Relaxed structures: MgB2F8

One point defect at a time was put into MgB2F8: B vacancy; F vacancy (site 1 of 3). The perfect cell has 33 atoms. Its lattice was held, and the atoms relaxed.

MgB2F8 (C2/m), relaxed in r2SCAN+D4:
{"group": "C2/m", "cell": {"a": 8.807, "b": 5.088, "c": 5.579, "beta": 90.02}, "sites": [["B", "4i", 0.1639, 0.5, 0.7054], ["F", "4i", 0.171, 0.5, 0.4644], ["F", "4i", 0.1894, 0, 0.1891], ["F", "8j", 0.0861, 0.2754, 0.7926], ["Mg", "2a", 0, 0, 0]]}

A neutral B vacancy in MgB2F8 (C2/m), 33-atom cell, spin-polarized, relaxed in r2SCAN+D3(BJ):
32
Lattice="-4.4598 -2.5443 5.5231 4.3483 -2.5443 5.6081 -0.0557 5.0887 5.5656" pbc="T T T"
F 0.669 -1.342 4.205
F 0.601 1.409 4.439
F -1.874 -0.105 4.905
Mg -0.023 -0.117 5.64
F -2.753 -2.152 6.472
F 1.772 0.122 6.481
F -0.234 -1.66 6.807
F 3.653 -1.117 6.786
F -0.695 1.35 6.818
F -0.677 3.651 6.758
B 2.972 0.058 7.229
B -1.433 2.506 7.172
F -2.931 -2.573 7.796
F 1.528 2.469 8.114
F -2.901 0.024 8.237
F 1.767 -2.562 8.343
F -1.672 2.538 8.494
F 2.772 0.032 8.559
B 1.271 2.531 9.429
B 1.364 -2.565 9.615
B -3.072 -0.019 9.57
F 0.532 -3.7 9.909
F 0.492 1.443 9.864
F 0.611 -1.415 9.958
F -3.731 1.159 10.032
F 2.475 2.512 10.198
F -1.836 -0.101 10.26
Mg 4.148 2.55 11.121
Mg -0.065 0.072 11.168
F 1.731 -0.026 12.003
F -0.692 -1.373 12.378
F -0.667 1.491 12.369

A neutral B vacancy in MgB2F8 (C2/m), 33-atom cell, spin-polarized, relaxed in rVV10:
32
Lattice="-4.4642 -2.5759 5.551 4.3668 -2.5759 5.6477 -0.0487 5.1519 5.5994" pbc="T T T"
F 0.637 -1.343 4.193
F 0.563 1.435 4.445
F -1.919 -0.102 4.987
Mg -0.022 -0.111 5.67
F -2.713 -2.213 6.483
F 1.828 0.14 6.456
F -0.625 3.688 6.81
F -0.173 -1.657 6.869
F 3.704 -1.137 6.855
F -0.647 1.359 6.893
B -1.418 2.534 7.197
B 3.004 0.06 7.273
F -2.935 -2.642 7.843
F 1.611 2.498 8.187
F -2.815 -0.012 8.291
F 1.824 -2.586 8.409
F -1.736 2.576 8.515
F 2.742 0.031 8.607
B 1.269 2.564 9.496
B -3.081 -0.016 9.622
B 1.359 -2.592 9.675
F 0.506 -3.745 9.941
F 0.439 1.475 9.893
F 0.577 -1.429 9.991
F -3.788 1.186 10.011
F -1.883 -0.069 10.414
F 2.431 2.542 10.359
Mg -0.052 0.077 11.24
Mg 4.173 2.582 11.192
F 1.803 -0.037 11.981
F -0.622 -1.396 12.484
F -0.586 1.495 12.498

A neutral B vacancy in MgB2F8 (C2/m), 33-atom cell, spin-polarized, relaxed in r2SCAN+D4:
32
Lattice="-4.459 -2.5439 5.5358 4.3473 -2.5439 5.6207 -0.0558 5.0878 5.5782" pbc="T T T"
F 0.672 -1.341 4.217
F 0.601 1.409 4.451
F -1.871 -0.107 4.915
Mg -0.023 -0.117 5.652
F -2.755 -2.148 6.491
F 1.769 0.125 6.498
F -0.231 -1.662 6.817
F 3.648 -1.118 6.798
F -0.697 1.349 6.829
F -0.678 3.65 6.77
B 2.97 0.059 7.243
B -1.433 2.506 7.187
F -2.934 -2.572 7.814
F 1.523 2.468 8.136
F -2.906 0.025 8.26
F 1.765 -2.562 8.366
F -1.668 2.537 8.509
F 2.774 0.032 8.573
B 1.27 2.53 9.452
B 1.365 -2.566 9.64
B -3.071 -0.019 9.593
F 0.532 -3.699 9.935
F 0.493 1.444 9.89
F 0.614 -1.414 9.984
F -3.726 1.159 10.061
F 2.478 2.51 10.216
F -1.833 -0.105 10.279
Mg 4.147 2.549 11.146
Mg -0.065 0.072 11.193
F 1.728 -0.025 12.033
F -0.692 -1.373 12.403
F -0.673 1.49 12.392

A neutral F vacancy (site 1 of 3) in MgB2F8 (C2/m), 33-atom cell, spin-polarized, relaxed in r2SCAN+D3(BJ):
32
Lattice="-4.4598 -2.5443 5.5231 4.3483 -2.5443 5.6081 -0.0557 5.0887 5.5656" pbc="T T T"
F -1.562 0.026 4.254
F 0.853 -1.42 4.527
F 0.835 1.404 4.51
Mg -4.351 -2.544 5.627
Mg -0.06 -0.008 5.553
F -1.103 -1.379 6.525
F -0.95 1.408 6.617
F -0.885 3.695 6.714
F 3.517 -1.149 6.759
F 1.503 -0.045 6.776
B -1.787 -2.533 6.999
B -1.554 2.543 7.221
B 2.839 -0.001 7.261
F -3.111 0.06 8.148
F 1.235 -2.544 8.186
F 1.413 2.506 8.218
F -1.879 -2.539 8.34
F 2.87 0.034 8.605
F -1.485 2.495 8.564
B 1.412 -2.535 9.521
B -2.972 -0.007 9.485
B 1.47 2.534 9.564
F -1.606 -0.081 9.857
F 2.809 2.57 10.038
F 0.829 -3.683 10.129
F 0.806 -1.402 10.122
F -3.534 1.136 10.125
F 0.843 1.39 10.126
Mg -0.11 0.01 11.154
F -1.148 1.415 12.076
F -0.999 -1.406 12.209
F 1.447 0.051 12.386

A neutral F vacancy (site 1 of 3) in MgB2F8 (C2/m), 33-atom cell, spin-polarized, relaxed in rVV10:
32
Lattice="-4.4642 -2.5759 5.551 4.3668 -2.5759 5.6477 -0.0487 5.1519 5.5994" pbc="T T T"
F -1.525 0.016 4.218
F 0.882 -1.441 4.576
F 0.865 1.422 4.555
Mg -0.057 -0.008 5.581
Mg -4.343 -2.577 5.665
F -1.129 -1.391 6.546
F -0.98 1.425 6.631
F 3.514 -1.168 6.802
F -0.891 3.741 6.752
F 1.475 -0.048 6.862
B -1.802 -2.564 7.037
B 2.841 -0.001 7.32
B -1.56 2.574 7.276
F 1.207 -2.56 8.231
F -3.12 0.053 8.18
F 1.418 2.539 8.262
F -1.894 -2.571 8.39
F -1.452 2.511 8.63
F 2.9 0.041 8.678
B -2.952 -0.008 9.529
B 1.436 -2.564 9.572
B 1.503 2.564 9.62
F -1.559 -0.085 9.873
F 2.87 2.604 10.07
F 0.863 -3.728 10.201
F 0.86 -1.416 10.216
F -3.504 1.152 10.186
F 0.887 1.402 10.205
Mg -0.094 0.011 11.225
F -1.158 1.434 12.132
F -1.011 -1.425 12.266
F 1.427 0.066 12.519

A neutral F vacancy (site 1 of 3) in MgB2F8 (C2/m), 33-atom cell, spin-polarized, relaxed in r2SCAN+D4:
32
Lattice="-4.459 -2.5439 5.5358 4.3473 -2.5439 5.6207 -0.0558 5.0878 5.5782" pbc="T T T"
F -1.564 0.025 4.272
F 0.85 -1.419 4.534
F 0.835 1.405 4.522
Mg -4.361 -2.544 5.631
Mg -0.06 -0.008 5.566
F -1.09 -1.38 6.546
F -0.95 1.408 6.631
F -0.889 3.694 6.722
F 3.514 -1.15 6.77
F 1.503 -0.045 6.788
B -1.774 -2.533 7.024
B -1.555 2.543 7.233
B 2.838 -0.002 7.273
F 1.238 -2.545 8.212
F -3.109 0.059 8.172
F 1.407 2.506 8.238
F -1.863 -2.539 8.365
F 2.868 0.032 8.617
F -1.487 2.497 8.576
B 1.411 -2.535 9.547
B -2.973 -0.005 9.509
B 1.464 2.535 9.583
F -1.608 -0.076 9.885
F 0.805 -1.401 10.144
F -3.537 1.137 10.146
F 0.839 1.391 10.147
F 2.803 2.57 10.056
F 0.827 -3.682 10.154
Mg -0.11 0.01 11.178
F -1.137 1.413 12.113
F -0.999 -1.407 12.234
F 1.445 0.049 12.409
